Relaxed surfaces of Cr3Al2B4 (Immm)

Miller indices refer to the conventional cell with roughly a = 3.0 Å, b = 2.9 Å, c = 19.3 Å. A slab's termination, or an adsorbate's site, needn't be the most stable one. Unless it was free, the lattice is the bulk crystal's, which may come from another functional.

A (001) slab (4 Al, 8 B and 6 Cr atoms), relaxed in RPBE:
18
Lattice="3.0175 0 0 0 5.975 0 0 0 22.2259" pbc="T T F"
Al 1.509 0 7.06
Al 1.509 2.987 7.06
Cr 0 1.494 8.694
Cr 0 4.481 8.694
B 1.509 0 9.332
B 1.509 2.988 9.332
B 1.509 1.494 10.245
B 1.509 4.481 10.245
Cr 0 0 11.113
Cr 0 2.988 11.113
B 1.509 1.494 11.981
B 1.509 4.481 11.981
B 1.509 0 12.894
B 1.509 2.987 12.894
Cr 0 1.494 13.532
Cr 0 4.481 13.532
Al 1.509 0 15.166
Al 1.509 2.988 15.166

A (001) slab with H added as an adsorbate (8 Al, 16 B, 12 Cr and 1 H atoms, net moment 0.1 μB), relaxed in RPBE with the first 20 atoms held:
37
Lattice="-6.035 0 0 -3.0175 -5.975 0 0 0 22.2259" pbc="T T F"
Al -4.526 -2.988 5.81
Al -1.509 -2.988 5.81
Al -4.526 0 5.81
Al -1.509 0 5.81
Cr -6.035 -4.481 7.444
Cr -3.018 -4.481 7.444
Cr -6.035 -1.494 7.444
Cr -3.018 -1.494 7.444
B -4.526 -2.987 8.082
B -1.509 -2.987 8.082
B -4.526 0 8.082
B -1.509 0 8.082
B -7.544 -4.481 8.995
B -4.526 -4.481 8.995
B -4.526 -1.494 8.995
B -1.509 -1.494 8.995
Cr -6.035 -2.988 9.863
Cr -3.018 -2.988 9.863
Cr -3.018 0 9.863
Cr 0 0 9.863
B -7.544 -4.483 10.733
B -4.526 -4.48 10.727
B -4.526 -1.492 10.733
B -1.509 -1.495 10.727
B -4.526 -2.991 11.631
B -1.509 -2.984 11.631
B -1.509 0 11.62
B -4.526 0 11.652
Cr -6.043 -4.497 12.292
Cr -3.01 -4.497 12.292
Cr -6.027 -1.478 12.292
Cr -3.025 -1.478 12.292
Al -4.526 -3.005 13.866
Al -1.509 -2.97 13.866
Al -1.509 0 13.851
Al -4.526 0 14.043
H -4.526 0 15.659

A (001) slab with OH added as an adsorbate (8 Al, 16 B, 12 Cr, 1 H and 1 O atoms), relaxed in RPBE with the first 20 atoms held:
38
Lattice="-6.035 0 0 -3.0175 -5.975 0 0 0 22.2259" pbc="T T F"
Al -4.526 -2.988 5.81
Al -1.509 -2.988 5.81
Al -4.526 0 5.81
Al -1.509 0 5.81
Cr -6.035 -4.481 7.444
Cr -3.018 -4.481 7.444
Cr -6.035 -1.494 7.444
Cr -3.018 -1.494 7.444
B -4.526 -2.987 8.082
B -1.509 -2.987 8.082
B -4.526 0 8.082
B -1.509 0 8.082
B -7.544 -4.481 8.995
B -4.526 -4.481 8.995
B -4.526 -1.494 8.995
B -1.509 -1.494 8.995
Cr -6.035 -2.988 9.863
Cr -3.018 -2.988 9.863
Cr -3.018 0 9.863
Cr 0 0 9.863
B -7.542 -4.481 10.718
B -4.527 -4.481 10.717
B -4.527 -1.494 10.749
B -1.509 -1.493 10.749
B -4.526 -2.983 11.644
B -1.508 -2.983 11.639
B -4.525 -0.004 11.64
B -1.508 -0.004 11.644
Cr -6.036 -4.481 12.227
Cr -3.009 -4.481 12.229
Cr -6.037 -1.496 12.358
Cr -3.02 -1.491 12.358
Al -7.566 -5.865 13.945
Al -4.519 -5.92 13.897
Al -7.566 -3.097 13.944
Al -4.518 -3.042 13.897
O -7.561 -4.481 15.368
H -6.737 -4.48 15.892

A (001) slab with OH added as an adsorbate (8 Al, 16 B, 12 Cr, 1 H and 1 O atoms), relaxed in RPBE with the first 20 atoms held:
38
Lattice="-6.035 0 0 -3.0175 -5.975 0 0 0 22.2259" pbc="T T F"
Al -4.526 -2.988 5.81
Al -1.509 -2.988 5.81
Al -4.526 0 5.81
Al -1.509 0 5.81
Cr -6.035 -4.481 7.444
Cr -3.018 -4.481 7.444
Cr -6.035 -1.494 7.444
Cr -3.018 -1.494 7.444
B -4.526 -2.987 8.082
B -1.509 -2.987 8.082
B -4.526 0 8.082
B -1.509 0 8.082
B -7.544 -4.481 8.995
B -4.526 -4.481 8.995
B -4.526 -1.494 8.995
B -1.509 -1.494 8.995
Cr -6.035 -2.988 9.863
Cr -3.018 -2.988 9.863
Cr -3.018 0 9.863
Cr 0 0 9.863
B -7.543 -4.479 10.734
B -4.528 -4.482 10.728
B -4.525 -1.492 10.727
B -1.509 -1.496 10.732
B -4.528 -5.972 11.627
B -7.543 -2.988 11.648
B -4.527 -2.987 11.62
B -4.525 -0.002 11.631
Cr -6.045 -4.465 12.307
Cr -3.012 -4.467 12.293
Cr -6.042 -1.508 12.291
Cr -3.006 -1.511 12.298
Al -4.522 -2.982 13.842
Al -4.519 -5.96 13.856
Al -4.533 -0.027 13.861
Al -1.52 -2.98 14.034
O -1.67 -2.833 15.791
H -7.152 -3.371 16.372
